Relaxed structures: P63/mmc Lu(0001) on Fm-3m Ag(111)

9 cells of Lu(0001) on 13 of Ag(111), with [2-1-10] along [3-41]; the film is strained by −0.9% and −0.9% in the plane and +0.6% along its normal. The learned potential PET-MAD placed the film on the substrate, for up to three pairs of terminations. DFT then relaxed up to 6 Å on each side of the interface, with the rest of the substrate held and the rest of the film rigid, and the same atoms of each slab alone.

The interface (Ag65Lu45), relaxed in r2SCAN+rVV10:
110
Lattice="-2.8869 10.0004 0 -7.2172 -7.5003 0 0 0 35.84" pbc="T T F"
Ag -7.216 -5.835 6.536
Ag -5.772 -3.334 6.536
Ag -7.216 -0.834 6.536
Ag -4.329 -0.834 6.536
Ag -1.442 -0.834 6.536
Ag -8.659 1.666 6.536
Ag -5.772 1.666 6.536
Ag -2.886 1.666 6.536
Ag -7.216 4.166 6.536
Ag -4.329 4.166 6.536
Ag -1.442 4.166 6.536
Ag -5.772 6.666 6.536
Ag -2.886 6.666 6.536
Ag -5.773 -5.004 8.895
Ag -7.216 -2.504 8.895
Ag -4.329 -2.504 8.895
Ag -8.659 -0.004 8.895
Ag -5.773 -0.004 8.895
Ag -2.886 -0.004 8.895
Ag -7.216 2.496 8.895
Ag -4.329 2.496 8.895
Ag -1.442 2.496 8.895
Ag -5.773 4.996 8.895
Ag -2.886 4.996 8.895
Ag -4.329 7.497 8.895
Ag -2.886 9.997 8.895
Ag -7.217 -4.167 11.245
Ag -4.33 -4.167 11.245
Ag -8.661 -1.667 11.245
Ag -5.774 -1.667 11.245
Ag -2.887 -1.667 11.245
Ag -7.217 0.833 11.245
Ag -4.33 0.833 11.245
Ag -1.443 0.833 11.245
Ag -8.661 3.334 11.245
Ag -5.774 3.334 11.245
Ag -2.887 3.334 11.245
Ag -4.33 5.834 11.245
Ag -2.887 8.334 11.245
Ag -5.77 1.629 13.528
Ag -2.85 1.69 13.536
Ag -4.365 4.196 13.528
Ag -7.236 -5.818 13.64
Ag -5.774 -3.335 13.644
Ag -4.267 -0.863 13.595
Ag -7.19 -0.826 13.633
Ag -1.419 -0.831 13.616
Ag -8.671 1.644 13.602
Ag -7.275 4.131 13.591
Ag -1.445 4.237 13.589
Ag -5.779 6.647 13.641
Ag -2.9 6.692 13.608
Ag -4.35 2.532 15.763
Ag -7.156 2.196 15.946
Ag -8.719 -0.119 16.044
Ag -5.475 -0.05 15.973
Ag -2.661 0.251 15.978
Ag -9.98 2.491 16.05
Ag -1.547 2.824 15.988
Ag -6.023 4.801 15.981
Ag -3.222 5.114 15.965
Ag -5.922 -5.009 16.087
Ag -4.293 -2.586 16.077
Ag -7.165 -2.386 16.082
Ag -4.423 7.627 16.064
Lu -0.928 1.557 18.441
Lu -7.686 3.369 18.45
Lu -1.863 4.933 18.44
Lu -5.767 -3.371 18.538
Lu -3.399 -0.908 18.453
Lu -6.797 -0.032 18.456
Lu -4.318 2.455 18.514
Lu -5.236 5.869 18.465
Lu -2.864 8.302 18.504
Lu -6.255 -5.338 21.234
Lu -3.836 -2.834 21.238
Lu -7.217 -1.989 21.237
Lu -1.452 -0.341 21.23
Lu -4.816 0.498 21.216
Lu -8.166 1.359 21.229
Lu -2.388 2.99 21.209
Lu -5.76 3.851 21.211
Lu -3.345 6.329 21.224
Lu -5.747 -3.378 23.95
Lu -3.341 -0.878 23.95
Lu -6.709 -0.045 23.95
Lu -0.936 1.622 23.95
Lu -4.304 2.455 23.95
Lu -7.672 3.289 23.95
Lu -1.898 4.955 23.95
Lu -5.266 5.789 23.95
Lu -2.86 8.289 23.95
Lu -6.231 -5.322 26.678
Lu -3.825 -2.822 26.678
Lu -7.193 -1.989 26.678
Lu -1.419 -0.322 26.678
Lu -4.787 0.511 26.678
Lu -8.155 1.345 26.678
Lu -2.381 3.012 26.678
Lu -5.75 3.845 26.678
Lu -3.344 6.345 26.678
Lu -5.756 -3.389 29.323
Lu -3.351 -0.889 29.323
Lu -6.719 -0.056 29.323
Lu -0.945 1.611 29.323
Lu -4.313 2.444 29.323
Lu -7.681 3.278 29.323
Lu -1.907 4.944 29.323
Lu -5.275 5.778 29.323
Lu -2.869 8.278 29.323

The strained slab of P63/mmc Lu(0001) alone (Lu45), relaxed in r2SCAN+rVV10:
45
Lattice="-2.8869 10.0004 0 -7.2172 -7.5003 0 0 0 24" pbc="T T F"
Lu -5.747 -3.37 6.51
Lu -3.341 -0.87 6.51
Lu -6.709 -0.037 6.51
Lu -0.935 1.63 6.51
Lu -4.303 2.463 6.51
Lu -7.671 3.297 6.51
Lu -1.897 4.963 6.51
Lu -5.266 5.797 6.51
Lu -2.86 8.297 6.51
Lu -6.231 -5.328 9.238
Lu -3.825 -2.828 9.238
Lu -7.193 -1.995 9.238
Lu -1.419 -0.328 9.238
Lu -4.787 0.505 9.238
Lu -8.155 1.339 9.238
Lu -2.382 3.006 9.238
Lu -5.75 3.839 9.238
Lu -3.344 6.339 9.238
Lu -5.751 -3.39 12
Lu -3.345 -0.89 12
Lu -6.713 -0.056 12
Lu -0.939 1.61 12
Lu -4.307 2.444 12
Lu -7.675 3.277 12
Lu -1.902 4.944 12
Lu -5.27 5.777 12
Lu -2.864 8.277 12
Lu -6.234 -5.334 14.728
Lu -3.829 -2.834 14.728
Lu -7.196 -2 14.728
Lu -1.423 -0.333 14.728
Lu -4.791 0.5 14.728
Lu -8.159 1.333 14.728
Lu -2.385 3 14.728
Lu -5.753 3.833 14.728
Lu -3.347 6.334 14.728
Lu -5.76 -3.401 17.374
Lu -3.354 -0.901 17.374
Lu -6.722 -0.067 17.374
Lu -0.949 1.599 17.374
Lu -4.317 2.433 17.374
Lu -7.685 3.266 17.374
Lu -1.911 4.933 17.374
Lu -5.279 5.766 17.374
Lu -2.873 8.266 17.374
